Relaxed structures from a DFT study of interstitial Ni at the As core of the 30° Shockley partial in GaAs (F-43m)

They can include metastable forms and reference structures, such as a clean host or a free molecule. Learned potentials proposed many of the starting structures, and made any amorphous part.

The defect in the dipole's cell (As288Ga288Ni, charge +1, net moment 1 μB), relaxed in r2SCAN:
577
Lattice="21.4436 -19.6645 0.9696 20.3312 19.6645 -0.8532 0 0 16.0337" pbc="T T T"
As 12.494 9.418 -0.364
Ga 28.721 10.213 -0.284
As 17.196 6.15 -0.185
As 24.148 6.12 -0.153
Ga 26.456 6.931 -0.205
Ga 19.52 6.95 -0.152
As 19.491 9.401 -0.164
As 26.424 9.383 -0.208
Ga 14.83 10.224 -0.235
Ga 21.808 10.21 -0.157
As 14.857 12.682 -0.207
Ga 17.264 3.705 -0.112
Ga 24.217 3.669 -0.1
As 21.808 12.664 -0.121
Ga 17.19 13.491 -0.132
Ga 24.118 13.478 -0.148
As 24.142 15.933 -0.073
As 17.255 15.945 -0.046
Ga 19.586 16.779 -0.018
Ga 15.271 0.458 0.109
As 17.573 -3.716 0.235
Ga 26.861 -2.857 0.236
As 12.974 -0.516 0.155
Ga 12.994 -2.981 0.313
As 31.643 -3.582 0.393
Ga 10.727 -6.33 0.477
Ga 31.622 -6.062 0.493
As 10.753 -3.919 0.491
As 8.389 -7.017 0.6
Ga 6.104 -2.901 0.725
Ga 34.001 -2.806 0.86
As 6.154 -0.425 0.86
Ga 3.91 0.446 0.967
As 41.229 -0.423 1.101
Ga 38.937 0.41 1.162
As 4.22 2.888 1.204
As 34.164 -0.366 1.281
Ga 6.577 3.695 1.266
As 6.635 6.151 1.366
Ga 34.489 3.741 1.506
As 34.526 6.182 1.539
Ga 8.976 6.944 1.554
Ga 11.327 10.263 1.614
As 11.427 2.836 1.663
As 32.189 2.991 1.675
As 13.688 6.148 1.719
Ga 29.908 6.988 1.673
As 29.889 9.427 1.697
As 9.591 -0.628 1.782
Ga 13.744 3.698 1.803
Ga 27.678 3.675 1.849
As 27.62 6.13 1.791
Ga 16.018 6.959 1.806
As 16.002 9.412 1.784
As 22.962 9.389 1.843
Ga 18.329 10.219 1.838
Ga 25.272 10.199 1.805
As 25.264 12.652 1.837
As 18.43 2.861 1.909
As 25.378 2.854 1.909
Ga 20.747 3.674 1.919
As 20.679 6.125 1.861
Ga 22.993 6.937 1.853
As 18.343 12.674 1.875
Ga 20.663 13.489 1.894
As 23.211 -0.421 2.043
As 30.04 -0.408 1.953
Ga 25.516 0.403 2.004
As 20.714 15.945 1.978
Ga 23.029 16.776 1.96
As 16.275 -0.436 2.148
Ga 11.752 0.436 2.074
Ga 18.575 0.414 2.063
As 18.732 -16.791 2.21
Ga 21.042 -15.959 2.177
As 21.043 -3.686 2.193
Ga 16.41 -2.896 2.229
Ga 23.356 -2.872 2.192
As 21.106 -13.504 2.253
Ga 16.498 -12.678 2.315
Ga 23.424 -12.683 2.262
As 16.503 -10.229 2.341
As 23.449 -10.227 2.29
Ga 18.812 -9.418 2.298
Ga 25.772 -9.411 2.332
As 18.793 -6.966 2.286
As 25.766 -6.955 2.306
Ga 21.102 -6.142 2.26
As 14.123 -3.736 2.332
As 28.05 -3.676 2.283
Ga 30.372 -2.819 2.319
Ga 14.158 -6.189 2.365
Ga 28.091 -6.131 2.376
Ga 9.56 -3.021 2.422
Ga 32.169 0.651 2.376
As 30.447 -10.248 2.481
Ga 11.875 -9.457 2.471
As 11.861 -7.014 2.503
As 32.793 -6.928 2.533
Ga 7.235 -6.205 2.619
As 7.253 -3.758 2.674
Ga 35.136 -6.145 2.756
As 35.192 -3.689 2.842
Ga 7.493 0.421 2.755
Ga 37.549 -2.889 2.937
As 2.841 -0.424 2.976
Ga 0.554 0.421 3.036
As 37.793 -0.437 3.148
Ga 35.509 0.364 3.246
As 7.795 2.834 3.256
As 35.617 2.852 3.461
Ga 10.164 3.598 3.599
As 10.162 6.082 3.587
Ga 33.379 6.98 3.563
As 12.493 9.417 3.647
Ga 31.083 3.842 3.69
As 31.049 6.256 3.681
Ga 12.489 6.945 3.696
Ga 28.737 10.217 3.721
As 14.927 2.861 3.842
As 28.838 2.859 3.841
As 17.19 6.132 3.823
Ga 26.465 6.945 3.8
As 19.491 9.397 3.843
As 26.432 9.396 3.799
Ga 14.827 10.229 3.775
As 14.848 12.689 3.805
As 21.916 2.855 3.932
Ga 17.254 3.681 3.893
Ga 24.22 3.671 3.908
As 24.158 6.124 3.854
Ga 19.514 6.944 3.857
Ga 21.809 10.211 3.851
As 21.819 12.668 3.885
Ga 17.181 13.492 3.882
Ga 24.132 13.486 3.859
As 24.184 15.946 3.932
Ga 22.06 0.405 4.038
Ga 28.91 0.38 3.977
As 17.237 15.946 3.975
Ga 19.566 16.776 3.996
As 19.762 -0.418 4.059
As 26.621 -0.422 4.054
Ga 15.048 0.419 4.105
As 22.186 -16.783 4.174
Ga 17.579 -15.969 4.232
Ga 24.511 -15.95 4.185
As 17.58 -3.697 4.232
As 24.529 -3.691 4.22
Ga 19.88 -2.871 4.187
As 12.732 -0.437 4.183
As 17.64 -13.511 4.301
As 24.583 -13.496 4.268
Ga 19.949 -12.689 4.267
Ga 26.912 -12.679 4.33
As 19.967 -10.233 4.298
As 26.949 -10.219 4.349
Ga 22.281 -9.412 4.291
As 22.265 -6.956 4.273
Ga 17.632 -6.152 4.288
Ga 24.585 -6.144 4.295
Ga 12.938 -2.891 4.308
Ga 26.847 -2.865 4.252
As 13.05 -10.249 4.443
Ga 15.35 -9.427 4.358
As 15.331 -6.978 4.353
As 29.297 -6.926 4.406
As 31.659 -3.579 4.398
Ga 29.281 -9.397 4.456
Ga 10.672 -6.154 4.494
Ga 31.628 -6.06 4.497
As 10.639 -3.671 4.512
As 8.384 -6.998 4.607
Ga 6.171 -2.902 4.726
As 6.42 -0.437 4.822
Ga 34.041 -2.843 4.853
Ga 4.092 0.419 4.94
Ga 32.254 0.646 4.86
As 41.159 -0.425 5.13
Ga 38.87 0.413 5.204
As 4.249 2.876 5.201
As 34.38 -0.432 5.276
Ga 6.593 3.685 5.258
As 6.644 6.145 5.362
Ga 34.511 3.746 5.485
As 34.535 6.186 5.546
Ga 8.981 6.944 5.549
As 32.227 2.97 5.638
Ga 11.325 10.269 5.62
As 11.382 2.792 5.701
As 13.675 6.124 5.729
Ga 29.903 7 5.711
As 29.889 9.437 5.717
Ga 13.718 3.663 5.806
Ga 27.67 3.681 5.828
As 27.616 6.136 5.799
Ga 16.009 6.945 5.81
As 15.998 9.402 5.788
Ga 18.327 10.212 5.844
Ga 25.271 10.196 5.815
As 30.239 -0.352 5.946
As 18.439 2.862 5.912
As 25.373 2.855 5.918
Ga 20.751 3.676 5.925
As 20.682 6.127 5.867
Ga 22.996 6.936 5.857
As 22.961 9.388 5.85
As 25.259 12.646 5.851
As 18.345 12.667 5.878
Ga 20.665 13.488 5.897
Ga 18.595 0.415 6.037
Ga 25.479 0.403 6.045
As 20.721 15.944 5.976
Ga 23.036 16.781 5.953
As 16.306 -0.42 6.066
As 23.186 -0.422 6.073
As 18.718 -16.789 6.222
Ga 21.032 -15.958 6.189
As 21.038 -3.687 6.208
Ga 16.409 -2.875 6.22
Ga 23.35 -2.872 6.204
As 21.102 -13.503 6.263
Ga 16.505 -12.676 6.321
Ga 23.419 -12.676 6.271
As 23.45 -10.22 6.298
Ga 18.812 -9.411 6.307
Ga 25.775 -9.403 6.342
As 18.788 -6.957 6.296
As 25.774 -6.945 6.314
Ga 21.099 -6.141 6.272
As 14.119 -3.712 6.293
As 28.073 -3.656 6.287
Ga 30.401 -2.783 6.318
Ga 11.617 0.39 6.254
As 16.506 -10.227 6.353
Ga 11.877 -9.453 6.445
As 11.866 -7.01 6.443
Ga 14.16 -6.17 6.352
Ga 28.103 -6.116 6.382
As 30.448 -10.248 6.484
As 32.789 -6.923 6.543
Ga 7.229 -6.217 6.637
Ga 9.522 -3.01 6.633
As 7.227 -3.775 6.719
Ga 35.131 -6.141 6.775
As 35.177 -3.685 6.878
As 2.878 -0.416 6.918
Ga 7.355 0.439 6.949
Ga 37.529 -2.876 6.958
Ga 0.586 0.421 6.995
As 37.71 -0.419 7.204
As 9.52 -0.614 7.259
Ga 35.413 0.442 7.335
As 7.754 2.86 7.284
As 35.601 2.898 7.482
Ga 10.135 3.628 7.605
As 10.15 6.102 7.594
Ga 33.372 6.985 7.569
As 12.492 9.424 7.65
Ga 31.086 3.723 7.675
As 31.069 6.175 7.678
Ga 12.483 6.956 7.695
Ga 28.723 10.219 7.732
As 14.947 2.864 7.841
As 28.812 2.883 7.839
As 17.196 6.142 7.829
Ga 26.458 6.934 7.812
As 26.426 9.386 7.808
Ga 14.83 10.226 7.78
As 14.857 12.683 7.809
Ga 28.998 0.439 7.911
As 21.912 2.853 7.942
Ga 17.261 3.694 7.89
Ga 24.218 3.671 7.918
As 24.151 6.122 7.864
Ga 19.519 6.948 7.863
As 19.491 9.399 7.852
Ga 21.808 10.209 7.859
As 21.808 12.664 7.895
Ga 17.19 13.492 7.884
Ga 24.117 13.478 7.868
As 24.141 15.932 7.944
As 26.696 -0.41 8.031
As 17.256 15.946 7.971
Ga 19.587 16.779 7.999
As 12.977 -0.458 8.132
As 19.717 -0.415 8.08
Ga 15.213 0.428 8.065
Ga 22.022 0.402 8.061
As 22.194 -16.784 8.173
Ga 17.58 -15.964 8.248
Ga 24.52 -15.952 8.181
As 17.559 -3.687 8.238
As 24.539 -3.684 8.225
Ga 19.865 -2.868 8.198
As 17.64 -13.507 8.313
As 24.587 -13.498 8.268
Ga 19.949 -12.687 8.277
Ga 26.918 -12.688 8.33
As 19.97 -10.23 8.304
Ga 22.284 -9.41 8.301
As 22.271 -6.954 8.281
Ga 17.618 -6.145 8.297
Ga 24.591 -6.138 8.302
Ga 12.984 -2.923 8.31
Ga 26.86 -2.857 8.252
As 13.029 -10.23 8.449
As 26.95 -10.225 8.355
Ga 15.338 -9.422 8.363
As 15.313 -6.968 8.356
As 29.293 -6.929 8.415
As 31.643 -3.582 8.41
Ga 29.281 -9.401 8.462
Ga 10.73 -6.313 8.492
Ga 31.622 -6.061 8.509
As 10.757 -3.9 8.5
As 8.392 -7.011 8.616
Ga 6.103 -2.9 8.74
Ga 34.001 -2.806 8.877
As 6.149 -0.425 8.88
Ga 3.908 0.446 8.986
As 41.229 -0.423 9.118
Ga 38.938 0.41 9.179
As 4.219 2.888 9.219
As 34.164 -0.366 9.297
Ga 6.575 3.697 9.278
As 6.634 6.153 9.382
Ga 34.489 3.742 9.523
As 34.527 6.183 9.554
Ga 8.975 6.948 9.563
Ga 11.327 10.264 9.63
As 11.421 2.864 9.681
As 32.19 2.991 9.692
As 13.687 6.166 9.726
Ga 29.908 6.989 9.689
As 29.89 9.428 9.712
As 9.598 -0.612 9.79
Ga 13.739 3.722 9.781
As 27.62 6.131 9.807
Ga 16.021 6.965 9.814
As 16.003 9.416 9.798
Ga 25.273 10.201 9.821
As 18.43 2.863 9.919
As 25.38 2.855 9.926
Ga 20.748 3.676 9.933
Ga 27.679 3.675 9.866
As 20.679 6.127 9.876
Ga 22.994 6.938 9.868
As 22.962 9.39 9.859
Ga 18.33 10.222 9.853
As 18.344 12.675 9.891
As 25.265 12.653 9.853
Ga 20.664 13.49 9.91
As 30.04 -0.408 9.97
Ga 25.519 0.403 10.024
Ga 11.77 0.466 10.019
As 20.715 15.945 9.996
Ga 23.031 16.776 9.977
As 16.271 -0.428 10.131
As 23.216 -0.421 10.061
Ga 18.575 0.418 10.082
As 18.732 -16.792 10.227
Ga 21.042 -15.959 10.193
As 21.042 -3.686 10.209
Ga 23.356 -2.871 10.209
As 21.107 -13.505 10.269
Ga 16.498 -12.678 10.33
Ga 23.425 -12.683 10.278
As 23.449 -10.227 10.307
Ga 18.811 -9.414 10.31
Ga 25.772 -9.411 10.348
As 18.791 -6.96 10.294
As 25.766 -6.955 10.322
Ga 21.101 -6.141 10.276
As 14.116 -3.719 10.326
As 28.05 -3.676 10.299
Ga 16.407 -2.888 10.251
Ga 30.372 -2.82 10.336
As 16.503 -10.228 10.354
Ga 14.156 -6.177 10.373
Ga 28.091 -6.131 10.393
Ga 9.563 -3.009 10.431
Ga 32.17 0.651 10.393
As 30.447 -10.245 10.495
Ga 11.876 -9.455 10.485
As 11.861 -7.012 10.515
As 32.793 -6.927 10.55
Ga 7.237 -6.202 10.634
As 7.257 -3.754 10.689
Ga 35.136 -6.145 10.772
Ga 7.501 0.421 10.767
As 35.192 -3.689 10.859
Ga 37.549 -2.889 10.954
As 2.84 -0.423 10.995
Ga 0.553 0.421 11.055
As 37.793 -0.436 11.165
Ga 35.509 0.365 11.262
As 7.788 2.837 11.27
As 35.618 2.853 11.478
Ga 10.146 3.621 11.608
As 10.158 6.098 11.6
Ga 33.379 6.979 11.579
Ga 31.083 3.842 11.707
As 31.049 6.256 11.697
Ga 12.49 6.946 11.713
As 12.494 9.417 11.664
Ga 28.733 10.21 11.737
As 14.913 2.903 11.831
As 17.189 6.144 11.837
Ga 26.464 6.942 11.817
As 26.428 9.393 11.815
Ga 14.827 10.23 11.791
As 14.848 12.69 11.822
As 21.914 2.854 11.947
As 28.839 2.859 11.858
Ga 17.255 3.696 11.893
Ga 24.22 3.67 11.924
As 24.157 6.123 11.87
Ga 19.516 6.948 11.872
As 19.492 9.4 11.86
Ga 21.811 10.213 11.867
As 21.82 12.669 11.902
Ga 17.182 13.492 11.898
Ga 24.134 13.488 11.875
As 24.188 15.948 11.949
Ga 28.911 0.379 11.995
Ga 15.052 0.477 12.033
As 17.237 15.947 11.992
Ga 19.566 16.776 12.013
As 19.764 -0.421 12.071
As 26.624 -0.422 12.072
Ga 22.064 0.405 12.055
As 22.186 -16.783 12.191
Ga 17.579 -15.968 12.248
Ga 24.512 -15.949 12.2
As 17.583 -3.706 12.244
As 24.53 -3.692 12.236
Ga 19.881 -2.877 12.206
As 12.579 -0.504 12.181
As 17.64 -13.51 12.317
As 24.583 -13.495 12.285
Ga 19.949 -12.688 12.282
Ga 26.913 -12.678 12.346
As 19.966 -10.232 12.311
Ga 22.281 -9.413 12.307
As 22.265 -6.958 12.289
Ga 17.634 -6.161 12.301
Ga 24.586 -6.145 12.312
Ga 12.93 -2.945 12.323
Ga 26.848 -2.866 12.269
As 26.949 -10.218 12.366
Ga 15.35 -9.427 12.37
As 15.329 -6.978 12.361
As 29.297 -6.927 12.423
As 31.659 -3.58 12.415
As 13.049 -10.25 12.457
Ga 29.282 -9.398 12.473
Ga 10.665 -6.176 12.509
Ga 31.629 -6.061 12.515
As 10.626 -3.699 12.523
As 8.377 -7.007 12.623
Ga 6.176 -2.9 12.742
As 6.426 -0.435 12.837
Ga 34.041 -2.843 12.87
Ga 32.255 0.646 12.877
Ga 4.094 0.42 12.958
As 41.158 -0.424 13.148
Ga 38.868 0.414 13.221
As 4.248 2.877 13.218
As 34.38 -0.431 13.293
Ga 6.591 3.687 13.273
As 6.644 6.146 13.379
Ga 34.511 3.746 13.502
As 34.535 6.186 13.563
Ga 8.98 6.947 13.568
Ga 11.326 10.267 13.639
As 11.361 2.828 13.707
As 32.227 2.971 13.655
As 13.674 6.118 13.748
Ga 29.902 6.996 13.728
As 29.887 9.433 13.733
Ga 13.714 3.652 13.825
Ga 27.67 3.68 13.844
As 27.614 6.134 13.816
Ga 16.006 6.946 13.828
As 15.997 9.403 13.805
Ga 25.271 10.195 13.831
As 18.428 2.889 13.926
As 25.372 2.854 13.935
Ga 20.756 3.68 13.94
As 20.681 6.13 13.883
Ga 22.997 6.937 13.874
As 22.961 9.389 13.867
Ga 18.327 10.213 13.861
As 25.259 12.646 13.868
As 18.345 12.668 13.895
Ga 20.666 13.488 13.914
As 30.24 -0.352 13.964
Ga 18.628 0.458 14.037
As 20.722 15.944 13.992
Ga 23.038 16.782 13.97
As 16.335 -0.468 14.12
As 23.188 -0.424 14.089
Ni 13.962 -0.185 14.054
Ga 25.481 0.402 14.062
As 18.717 -16.788 14.239
Ga 21.032 -15.957 14.205
As 21.041 -3.691 14.224
Ga 23.353 -2.875 14.221
Ga 11.516 0.431 14.23
As 21.102 -13.502 14.28
Ga 16.504 -12.675 14.337
Ga 23.42 -12.676 14.288
As 23.449 -10.22 14.315
Ga 18.813 -9.416 14.322
As 18.789 -6.963 14.311
As 25.774 -6.946 14.331
Ga 21.099 -6.146 14.289
As 14.124 -3.735 14.313
As 28.074 -3.657 14.304
Ga 16.428 -2.926 14.254
Ga 30.401 -2.783 14.335
As 16.504 -10.226 14.368
Ga 25.775 -9.404 14.359
Ga 14.162 -6.191 14.369
Ga 28.103 -6.117 14.4
As 30.448 -10.246 14.503
Ga 11.876 -9.462 14.463
As 11.864 -7.021 14.46
As 32.79 -6.925 14.561
Ga 9.536 -3.03 14.647
Ga 7.23 -6.218 14.654
As 7.23 -3.773 14.737
Ga 35.131 -6.142 14.793
As 35.177 -3.685 14.895
As 2.878 -0.416 14.933
Ga 37.528 -2.876 14.975
Ga 0.585 0.422 15.011
Ga 7.359 0.444 14.963
As 37.709 -0.418 15.221
As 9.523 -0.631 15.294
As 7.754 2.863 15.301
Ga 35.412 0.442 15.352
As 35.601 2.898 15.499
Ga 10.131 3.634 15.634
As 10.15 6.105 15.617
Ga 33.371 6.983 15.587
Ga 31.085 3.722 15.692
As 31.068 6.174 15.696
Ga 12.487 6.948 15.72
Ga 28.998 0.439 15.928
As 14.949 2.875 15.874
As 28.811 2.882 15.856
As 26.696 -0.41 16.048
As 21.908 2.851 15.959
As 19.707 -0.418 16.089
Ga 22.022 0.4 16.072
As 22.194 -16.783 16.19
Ga 24.52 -15.952 16.199
As 24.54 -3.684 16.243
Ga 19.87 -2.874 16.212
Ga 17.579 -15.963 16.265
As 17.639 -13.506 16.329
As 24.587 -13.498 16.285
Ga 19.949 -12.687 16.294
Ga 26.918 -12.689 16.349
As 19.969 -10.231 16.322
Ga 22.284 -9.411 16.318
As 22.272 -6.955 16.298
Ga 17.624 -6.169 16.32
Ga 24.592 -6.139 16.319
As 26.95 -10.226 16.373
Ga 15.338 -9.429 16.382
As 15.314 -6.977 16.377
As 29.293 -6.93 16.433
As 13.028 -10.233 16.468
Ga 29.281 -9.402 16.481
